Relaxed structures from a DFT study of an adlayer of Al(CH3) on Al/Co-terminated CoAl(110)

They can include metastable forms and reference structures, such as a clean host or a free molecule. Learned potentials proposed many of the starting structures, and made any amorphous part.

A slab (42 Al, 10 C, 32 Co and 30 H atoms), relaxed in rev-vdW-DF2 with the first 32 atoms held:
114
Lattice="9.8332 0 0 -3.2777 9.2708 0 0 0 25" pbc="T T F"
Al 0 0 6
Co 2.458 0 6
Al 4.917 0 6
Co 7.375 0 6
Co -0.819 2.318 6
Al 1.639 2.318 6
Co 4.097 2.318 6
Al 6.555 2.318 6
Al -1.639 4.635 6
Co 0.819 4.635 6
Al 3.278 4.635 6
Co 5.736 4.635 6
Co -2.458 6.953 6
Al 0 6.953 6
Co 2.458 6.953 6
Al 4.917 6.953 6
Co 0.819 1.159 8.007
Al 3.278 1.159 8.007
Co 5.736 1.159 8.007
Al 8.194 1.159 8.007
Al 0 3.477 8.007
Co 2.458 3.477 8.007
Al 4.917 3.477 8.007
Co 7.375 3.477 8.007
Co -0.819 5.794 8.007
Al 1.639 5.794 8.007
Co 4.097 5.794 8.007
Al 6.555 5.794 8.007
Al -1.639 8.112 8.007
Co 0.819 8.112 8.007
Al 3.278 8.112 8.007
Co 5.736 8.112 8.007
Co 2.461 0.004 10.021
Al 4.928 0.008 10.031
Co 7.378 0.003 10.037
Co -0.81 2.327 10.003
Al 1.652 2.312 10.017
Co 4.111 2.309 10.018
Al 6.558 2.31 10.049
Al -1.637 4.645 10.016
Co 0.818 4.628 9.992
Al 3.292 4.611 10.003
Co 5.751 4.622 10.024
Co 2.452 6.94 9.971
Al 4.922 6.949 10.018
Al -0.009 6.962 10.006
Co 7.364 6.964 10.014
Al 6.552 9.266 10.031
Al 1.652 5.763 11.888
Al 3.212 7.997 11.925
Al 3.31 1.158 12.003
Al 8.274 1.238 11.974
Al 0.035 3.478 11.971
Al 4.908 3.461 12.023
Co 4.13 5.736 12.038
Al 6.579 5.808 12.002
Al -1.633 8.095 12.01
Co 0.843 1.142 12.097
Co 2.477 3.438 12.101
Co 7.399 3.52 12.114
Co -0.802 5.816 12.075
Co 0.793 8.13 12.072
Co 5.63 8.143 12.196
Co 5.901 1.089 12.302
Al 4.693 0.027 14.05
Al 1.66 2.316 13.996
Al -1.459 4.629 13.957
Al 2.862 4.944 13.981
Al 0.563 6.678 13.97
Al 4.999 6.67 14.017
Al -3.143 9.212 14.039
Al 6.422 2.591 14.06
Al 4.045 9.128 14.148
H -1.897 7.232 14.917
H -0.936 8.704 15.087
C -1.925 8.273 15.266
H 8.671 1.763 15.64
C 8.412 0.703 15.682
H 3.936 1.743 15.705
H 6.745 5.973 15.759
Al 2.693 7.198 15.789
C 4.239 0.707 15.87
C -0.996 4.412 15.888
C 5.729 6.37 15.861
H -0.323 6.775 15.937
C 1.461 2.109 15.988
C 6.126 3.06 15.976
H 0.089 4.493 15.986
C 2.967 4.838 16.049
H 3.748 4.07 16.112
H 9.194 0.179 16.248
H 6.479 4.064 16.204
H 7.535 0.615 16.346
H 1.334 1.064 16.279
H 5.072 3.02 16.25
H 8.535 3.444 16.297
C 0.706 6.906 16.3
H 3.418 0.224 16.402
H 0.594 2.654 16.37
H 2.02 4.405 16.378
H 5.818 7.308 16.418
H -2.107 8.267 16.35
H 5.108 0.736 16.538
H 2.335 2.468 16.539
H -1.438 5.174 16.545
H 5.18 5.661 16.483
H 6.639 2.374 16.663
H 3.274 5.524 16.859
H 0.631 7.809 16.916
H 0.876 6.047 16.96
C 3.259 7.766 17.631
H 4.339 7.766 17.825
H 2.884 8.776 17.865
H 2.793 7.094 18.373

A slab (42 Al, 10 C, 32 Co and 30 H atoms), relaxed in rev-vdW-DF2 with the first 32 atoms held:
114
Lattice="9.8332 0 0 -3.2777 9.2708 0 0 0 25" pbc="T T F"
Al 0 0 6
Co 2.458 0 6
Al 4.917 0 6
Co 7.375 0 6
Co -0.819 2.318 6
Al 1.639 2.318 6
Co 4.097 2.318 6
Al 6.555 2.318 6
Al -1.639 4.635 6
Co 0.819 4.635 6
Al 3.278 4.635 6
Co 5.736 4.635 6
Co -2.458 6.953 6
Al 0 6.953 6
Co 2.458 6.953 6
Al 4.917 6.953 6
Co 0.819 1.159 8.007
Al 3.278 1.159 8.007
Co 5.736 1.159 8.007
Al 8.194 1.159 8.007
Al 0 3.477 8.007
Co 2.458 3.477 8.007
Al 4.917 3.477 8.007
Co 7.375 3.477 8.007
Co -0.819 5.794 8.007
Al 1.639 5.794 8.007
Co 4.097 5.794 8.007
Al 6.555 5.794 8.007
Al -1.639 8.112 8.007
Co 0.819 8.112 8.007
Al 3.278 8.112 8.007
Co 5.736 8.112 8.007
Co 2.47 0.012 9.975
Co 7.388 0.017 9.983
Co -0.819 2.318 10.019
Al 1.635 2.317 10.011
Co 4.097 2.318 10.006
Al 6.559 2.318 10.011
Co 0.807 4.619 9.983
Al 3.278 4.647 10.037
Co 5.725 4.623 9.976
Al 8.188 4.645 10.038
Al -0.001 6.952 10.04
Al 4.918 6.954 10.04
Al -3.271 9.261 10.038
Al 1.639 9.259 10.037
Co -2.458 6.953 10.052
Co 2.458 6.953 10.057
Al 1.504 5.687 11.931
Al 6.412 5.69 11.939
Al -1.495 8.216 11.938
Al 3.413 8.219 11.93
Al 3.271 1.179 11.959
Al 8.226 1.151 11.974
Al -0.031 3.485 11.974
Al 4.924 3.456 11.961
Co 0.834 1.182 12.106
Co 5.739 1.176 12.087
Co 2.456 3.459 12.087
Co 7.362 3.454 12.107
Co -1.038 5.86 12.315
Co 3.892 5.871 12.335
Co 1.025 8.036 12.336
Co 5.955 8.046 12.314
Al 4.665 0.346 14.025
Al 6.708 2.186 13.97
Al 1.495 2.442 13.97
Al 3.53 4.292 14.027
Al 9.65 0.278 14.094
Al -1.463 4.362 14.095
Al 0.016 6.885 14.081
Al -2.458 6.958 14.072
Al 2.458 6.953 14.056
Al 4.9 7.023 14.08
H 6.167 4.972 15.291
H -1.252 8.939 15.287
C 6.079 6.039 15.503
C -1.162 7.873 15.502
C 1.343 6.08 15.613
C 3.573 7.831 15.609
H 0.497 5.391 15.689
H 4.414 8.528 15.678
H 2.19 5.399 15.763
H 2.721 8.505 15.762
C 7.004 2.002 15.945
C 1.191 2.636 15.942
C 4.239 0.665 15.967
C 3.954 3.977 15.971
H 5.095 6.128 15.983
H -0.178 7.782 15.984
C 9.557 0.046 16.142
H 3.181 0.922 16.058
H 5.012 3.72 16.062
C -1.363 4.593 16.142
H 8.034 2.261 16.192
H 0.159 2.38 16.185
H 6.807 0.994 16.316
H 1.387 3.646 16.307
H 6.738 6.285 16.339
H -1.82 7.627 16.339
H 4.799 1.5 16.383
H 3.396 3.142 16.389
H 1.819 1.962 16.538
H 6.372 2.679 16.534
H -1.214 5.63 16.468
H 1.325 6.734 16.498
H 3.601 7.182 16.497
H 6.127 8.282 16.469
H 0.658 0.372 16.601
H 8.768 0.634 16.615
H -0.572 4.008 16.616
H 7.537 4.266 16.604
H 3.793 4.834 16.646
H 1.122 9.081 16.645

A slab (42 Al, 10 C, 32 Co and 30 H atoms), relaxed in rev-vdW-DF2 with the first 32 atoms held:
114
Lattice="9.8332 0 0 -3.2777 9.2708 0 0 0 25" pbc="T T F"
Al 0 0 6
Co 2.458 0 6
Al 4.917 0 6
Co 7.375 0 6
Co -0.819 2.318 6
Al 1.639 2.318 6
Co 4.097 2.318 6
Al 6.555 2.318 6
Al -1.639 4.635 6
Co 0.819 4.635 6
Al 3.278 4.635 6
Co 5.736 4.635 6
Co -2.458 6.953 6
Al 0 6.953 6
Co 2.458 6.953 6
Al 4.917 6.953 6
Co 0.819 1.159 8.007
Al 3.278 1.159 8.007
Co 5.736 1.159 8.007
Al 8.194 1.159 8.007
Al 0 3.477 8.007
Co 2.458 3.477 8.007
Al 4.917 3.477 8.007
Co 7.375 3.477 8.007
Co -0.819 5.794 8.007
Al 1.639 5.794 8.007
Co 4.097 5.794 8.007
Al 6.555 5.794 8.007
Al -1.639 8.112 8.007
Co 0.819 8.112 8.007
Al 3.278 8.112 8.007
Co 5.736 8.112 8.007
Co 2.459 0.005 9.98
Co 7.385 0.014 9.977
Co -0.812 2.318 10.016
Al 1.637 2.323 10.009
Co 4.098 2.321 9.987
Al 6.561 2.315 9.991
Co 0.81 4.612 9.979
Co 5.737 4.635 9.99
Al 8.187 4.644 10.039
Al 3.288 4.652 10.033
Al -0.005 6.946 10.046
Al 1.634 9.247 10.017
Al -3.272 9.261 10.05
Co 2.463 6.95 10.054
Al 4.923 6.955 10.06
Co 7.371 6.951 10.08
Al 3.273 1.186 11.918
Al 4.93 3.442 11.934
Al 1.526 5.667 11.921
Al 3.405 8.23 11.941
Co 5.715 1.152 12.03
Al 8.222 1.15 11.959
Al -0.032 3.488 11.995
Al 6.408 5.692 12.015
Al -1.505 8.221 11.973
Co 0.859 1.226 12.121
Co 7.345 3.418 12.07
Co 2.494 3.474 12.093
Co -0.996 5.839 12.268
Co 0.99 7.976 12.294
Co 3.911 5.933 12.363
Co 5.94 8.074 12.382
Al 4.652 0.276 13.934
Al 6.64 2.142 13.946
Al 1.595 2.481 14
Al 3.649 4.328 14.018
Al 8.181 4.387 14.029
Al 9.644 0.387 14.076
Al -0.002 6.826 14.087
Al 2.439 6.921 14.057
Al -2.476 7.007 14.139
Al 4.893 7.052 14.194
H 2.774 0.697 15.594
H 0.498 5.205 15.621
C 1.27 5.981 15.581
C 3.86 0.756 15.683
H 2.18 5.385 15.718
C -1.125 7.586 15.697
C 3.39 7.845 15.666
H 4.165 8.617 15.714
H -0.138 8.033 15.838
H 4.11 1.796 15.877
C 6.587 1.842 15.932
C 4.299 4.239 15.912
H 5.383 4.369 15.891
C 6.051 6.695 15.913
H -1.769 8.449 15.868
H 2.468 8.412 15.858
C 1.521 2.864 15.979
C 9.487 0.592 16.085
C 8.228 4.287 16.053
H 6.18 0.88 16.234
H 0.544 3.262 16.249
H 6.793 5.941 16.178
H -0.492 1.651 16.293
H 2.243 3.601 16.317
H 7.571 1.913 16.382
H 5.967 2.598 16.419
H 4.09 3.305 16.437
H -1.124 3.365 16.383
H 5.146 6.276 16.352
H 7.212 4.212 16.458
H 1.185 6.601 16.485
H -1.27 6.882 16.521
H 3.498 7.182 16.534
H 6.265 7.604 16.477
H 8.666 0.069 16.584
H 4.146 0.199 16.59
H 0.565 0.331 16.642
H 1.691 1.975 16.59
H 3.885 5.026 16.564
H -1.103 5.099 16.591

A slab (42 Al, 10 C, 32 Co and 30 H atoms), relaxed in rev-vdW-DF2 with the first 32 atoms held:
114
Lattice="9.8332 0 0 -3.2777 9.2708 0 0 0 25" pbc="T T F"
Al 0 0 6
Co 2.458 0 6
Al 4.917 0 6
Co 7.375 0 6
Co -0.819 2.318 6
Al 1.639 2.318 6
Co 4.097 2.318 6
Al 6.555 2.318 6
Al -1.639 4.635 6
Co 0.819 4.635 6
Al 3.278 4.635 6
Co 5.736 4.635 6
Co -2.458 6.953 6
Al 0 6.953 6
Co 2.458 6.953 6
Al 4.917 6.953 6
Co 0.819 1.159 8.007
Al 3.278 1.159 8.007
Co 5.736 1.159 8.007
Al 8.194 1.159 8.007
Al 0 3.477 8.007
Co 2.458 3.477 8.007
Al 4.917 3.477 8.007
Co 7.375 3.477 8.007
Co -0.819 5.794 8.007
Al 1.639 5.794 8.007
Co 4.097 5.794 8.007
Al 6.555 5.794 8.007
Al -1.639 8.112 8.007
Co 0.819 8.112 8.007
Al 3.278 8.112 8.007
Co 5.736 8.112 8.007
Al 4.92 0.013 10.043
Al 9.819 0.004 10.023
Al 1.642 2.314 10.024
Co 4.111 2.313 10.041
Al -1.636 4.629 10.045
Al 3.283 4.621 10.011
Co 5.752 4.648 9.973
Co 0.834 4.652 9.979
Al 4.912 6.949 9.994
Co -2.457 6.955 10.016
Al -0.008 6.96 10.018
Co 2.45 6.958 10.001
Co -0.839 9.254 9.999
Co 4.093 9.259 9.991
Al 6.562 2.312 10.062
Co 9.004 2.311 10.06
Al 3.187 1.057 11.932
Al 0.121 3.596 11.914
Al 5.048 3.595 11.928
Al 3.263 8.095 11.949
Al 8.055 1.049 12.013
Al 1.645 5.809 11.961
Co 4.077 5.787 12.044
Al 6.555 5.801 11.96
Al -1.694 8.136 12.013
Co -0.816 5.861 12.122
Co 0.812 8.089 12.118
Co 5.702 8.068 12.058
Co 0.708 1.207 12.157
Co 2.612 3.394 12.188
Co 7.533 3.438 12.298
Co 5.544 1.309 12.419
Al 4.884 6.898 13.947
Al 1.691 2.209 14.016
Al -0.725 2.414 13.98
Al 3.169 4.781 14.007
Al 7.918 4.944 14.043
Al 1.872 8.94 14.034
Al 6.396 9.156 14.028
Al 4.149 2.385 14.077
Al -0.127 7.07 14.055
Al 6.764 1.982 14.332
H 0.82 5.201 14.843
H 1.889 6.621 15.089
C 1.803 5.535 15.215
H 2.374 0.345 15.346
C 2.891 1.3 15.466
C 4.425 3.728 15.607
H 5.316 4.349 15.562
H 3.917 0.975 15.698
C 0.391 2.937 15.684
H 1.377 3.353 15.93
H -0.269 3.786 15.893
C 4.67 6.721 15.945
C 2.484 8.813 15.936
H 3.557 9.007 15.939
C 7.611 5.253 15.992
C -0.328 7.487 16.021
C 6.59 9.04 16.038
H 7.388 6.308 16.143
H 3.658 4.25 16.194
H 3.731 6.249 16.239
C 7.08 2.154 16.345
H 4.678 2.889 16.268
H 1.808 5.364 16.303
H -1.319 7.824 16.314
H 2.566 1.775 16.403
H 0.167 2.151 16.41
H 6.79 4.669 16.411
H 5.477 6.135 16.385
H 4.688 7.689 16.439
H 2.334 7.837 16.401
H 6.683 8.012 16.394
H 0.375 8.235 16.381
H 8.944 0.158 16.485
H 0.856 0.337 16.479
H 5.321 0.282 16.619
H 7.685 3.023 16.602
H -1.344 5.045 16.618
H -0.115 6.571 16.582
H 7.636 1.28 16.695
H 6.177 2.204 16.971

A slab (32 Al and 32 Co atoms), relaxed in rev-vdW-DF2 with the first 32 atoms held:
64
Lattice="9.8332 0 0 -3.2777 9.2708 0 0 0 25" pbc="T T F"
Al 0 0 6
Co 2.458 0 6
Al 4.917 0 6
Co 7.375 0 6
Co -0.819 2.318 6
Al 1.639 2.318 6
Co 4.097 2.318 6
Al 6.555 2.318 6
Al -1.639 4.635 6
Co 0.819 4.635 6
Al 3.278 4.635 6
Co 5.736 4.635 6
Co -2.458 6.953 6
Al 0 6.953 6
Co 2.458 6.953 6
Al 4.917 6.953 6
Co 0.819 1.159 8.007
Al 3.278 1.159 8.007
Co 5.736 1.159 8.007
Al 8.194 1.159 8.007
Al 0 3.477 8.007
Co 2.458 3.477 8.007
Al 4.917 3.477 8.007
Co 7.375 3.477 8.007
Co -0.819 5.794 8.007
Al 1.639 5.794 8.007
Co 4.097 5.794 8.007
Al 6.555 5.794 8.007
Al -1.639 8.112 8.007
Co 0.819 8.112 8.007
Al 3.278 8.112 8.007
Co 5.736 8.112 8.007
Al 0 0 10.019
Co 2.458 0 9.998
Al 4.916 0 10.018
Co 7.375 0 9.999
Co -0.82 2.318 9.999
Al 1.639 2.318 10.019
Co 4.097 2.318 9.998
Al 6.555 2.318 10.019
Al -1.639 4.635 10.018
Co 0.819 4.636 9.998
Al 3.278 4.636 10.018
Co 5.736 4.635 9.999
Co -2.458 6.953 9.999
Al 0 6.953 10.019
Co 2.458 6.953 9.999
Al 4.917 6.953 10.019
Co 0.82 1.16 11.942
Co 5.736 1.159 11.941
Co 2.458 3.477 11.94
Co 7.374 3.477 11.941
Co -0.82 5.795 11.941
Co 4.097 5.795 11.941
Co 0.82 8.112 11.941
Co 5.736 8.112 11.941
Al 3.278 1.159 12.143
Al 8.194 1.159 12.142
Al 0 3.477 12.143
Al 4.916 3.476 12.143
Al 1.639 5.794 12.142
Al 6.555 5.794 12.142
Al -1.639 8.113 12.143
Al 3.278 8.112 12.142
